Relaxed surfaces of TiAl2Ge (I4/mmm)

Miller indices refer to the conventional cell with roughly a = 3.7 Å, c = 8.6 Å. A slab's termination, or an adsorbate's site, needn't be the most stable one. Unless it was free, the lattice is the bulk crystal's, which may come from another functional.

A (112) slab (14 Al, 7 Ge and 7 Ti atoms), relaxed in LDA:
28
Lattice="5.0589 0 0 0 5.2604 0 0 0 28.1807" pbc="T T F"
Ge 4.823 2.63 7.042
Al 2.463 1.298 7.255
Al 2.463 3.962 7.255
Ti 4.926 0 7.459
Ge 3.537 0 9.542
Al 1.087 1.328 9.531
Al 1.087 3.933 9.531
Ti 3.625 2.63 9.617
Al 4.832 1.31 11.824
Ge 2.268 2.63 11.814
Al 4.832 3.951 11.824
Ti 2.303 0 11.851
Ge 0.956 0 14.09
Al 3.486 1.32 14.09
Ti 0.956 2.63 14.09
Al 3.486 3.941 14.09
Ti 4.669 0 16.329
Al 2.14 1.31 16.357
Ge 4.704 2.63 16.367
Al 2.14 3.951 16.357
Ge 3.435 0 18.638
Al 0.826 1.328 18.65
Ti 3.347 2.63 18.564
Al 0.826 3.933 18.65
Ti 2.046 0 20.722
Al 4.509 1.298 20.926
Al 4.509 3.962 20.926
Ge 2.149 2.63 21.139

A (110) slab (24 Al, 12 Ge and 12 Ti atoms), relaxed in LDA:
48
Lattice="5.2604 0 0 0 8.6429 0 0 0 30.4813" pbc="T T F"
Al 1.315 2.161 7.482
Al 3.945 2.161 7.482
Ge 0 4.403 8.543
Ge 2.63 8.562 8.543
Ti 0 0.097 8.811
Ti 2.63 4.224 8.811
Al 1.315 6.482 9.699
Al 3.945 6.482 9.699
Al 1.315 2.161 10.057
Al 3.945 2.161 10.057
Ge 2.63 4.351 11.322
Ge 0 8.613 11.322
Ti 2.63 0.01 11.357
Ti 0 4.311 11.357
Al 1.315 6.482 12.509
Al 3.945 6.482 12.509
Al 1.315 2.161 12.658
Al 3.945 2.161 12.658
Ti 0 0.003 13.939
Ge 0 4.334 13.931
Ti 2.63 4.319 13.939
Ge 2.63 8.63 13.931
Al 1.315 6.482 15.192
Al 3.945 6.482 15.192
Al 1.315 2.161 15.289
Al 3.945 2.161 15.289
Ti 0 4.324 16.542
Ti 2.63 8.64 16.542
Ge 0 0.013 16.55
Ge 2.63 4.309 16.55
Al 1.315 6.482 17.824
Al 3.945 6.482 17.824
Al 1.315 2.161 17.972
Al 3.945 2.161 17.972
Ti 2.63 4.332 19.124
Ti 0 8.633 19.124
Ge 2.63 0.03 19.159
Ge 0 4.291 19.159
Al 1.315 6.482 20.425
Al 3.945 6.482 20.425
Al 1.315 2.161 20.783
Al 3.945 2.161 20.783
Ti 0 4.418 21.671
Ti 2.63 8.546 21.671
Ge 0 0.081 21.938
Ge 2.63 4.24 21.938
Al 1.315 6.482 22.999
Al 3.945 6.482 22.999

A (001) slab (8 Al, 4 Ge and 4 Ti atoms), relaxed in LDA with the first 8 atoms held:
16
Lattice="3.7197 0 0 0 3.7197 0 0 0 29.825" pbc="T T F"
Ge 0 0 11.671
Ti 1.86 1.86 11.671
Al 1.86 0 13.832
Al 0 1.86 13.832
Ti 0 0 15.993
Ge 1.86 1.86 15.993
Al 1.86 0 18.154
Al 0 1.86 18.154
Ge 1.86 1.86 7.115
Ti 0 0 7.386
Al 1.86 0 9.473
Al 0 1.86 9.473
Ti 1.86 1.86 20.298
Ge 0 0 20.43
Al 1.86 0 22.514
Al 0 1.86 22.514

A (114) slab (28 Al, 14 Ge and 14 Ti atoms), relaxed in LDA:
56
Lattice="5.2604 0 0 0 13.6157 0 0 0 26.3871" pbc="T T F"
Al 1.324 2.575 7.246
Al 3.936 2.575 7.246
Ge 2.63 4.816 7.916
Ge 0 11.627 8.17
Ti 0 4.718 8.3
Ti 2.63 11.485 8.356
Al 1.34 0.321 8.866
Al 3.921 0.321 8.866
Al 1.277 7.111 8.94
Al 3.983 7.111 8.94
Ge 2.63 9.263 9.485
Ge 0 2.636 9.748
Ti 0 9.518 9.844
Ti 2.63 2.713 9.863
Al 1.327 5.11 10.664
Al 3.933 5.11 10.664
Al 1.321 11.917 10.672
Al 3.94 11.917 10.672
Ge 0 7.467 11.438
Ti 0 0.696 11.516
Ge 2.63 0.658 11.451
Ti 2.63 7.498 11.523
Al 1.326 9.889 12.333
Al 3.935 9.889 12.333
Al 1.314 3.088 12.351
Al 3.946 3.088 12.351
Ti 0 5.486 13.194
Ge 2.63 5.486 13.194
Ge 0 12.294 13.194
Ti 2.63 12.294 13.194
Al 1.314 7.885 14.036
Al 3.946 7.885 14.036
Al 1.326 1.083 14.054
Al 3.935 1.083 14.054
Ge 0 3.505 14.949
Ti 2.63 3.474 14.864
Ti 0 10.276 14.871
Ge 2.63 10.315 14.936
Al 1.327 5.863 15.723
Al 3.933 5.863 15.723
Al 1.321 12.671 15.715
Al 3.94 12.671 15.715
Ti 0 1.454 16.543
Ti 2.63 8.26 16.524
Ge 0 8.337 16.639
Ge 2.63 1.71 16.902
Al 1.277 3.861 17.447
Al 3.983 3.861 17.447
Al 1.34 10.651 17.521
Al 3.921 10.651 17.521
Ti 2.63 13.103 18.031
Ti 0 6.255 18.087
Ge 0 12.962 18.217
Ge 2.63 6.156 18.471
Al 1.324 8.398 19.141
Al 3.936 8.398 19.141
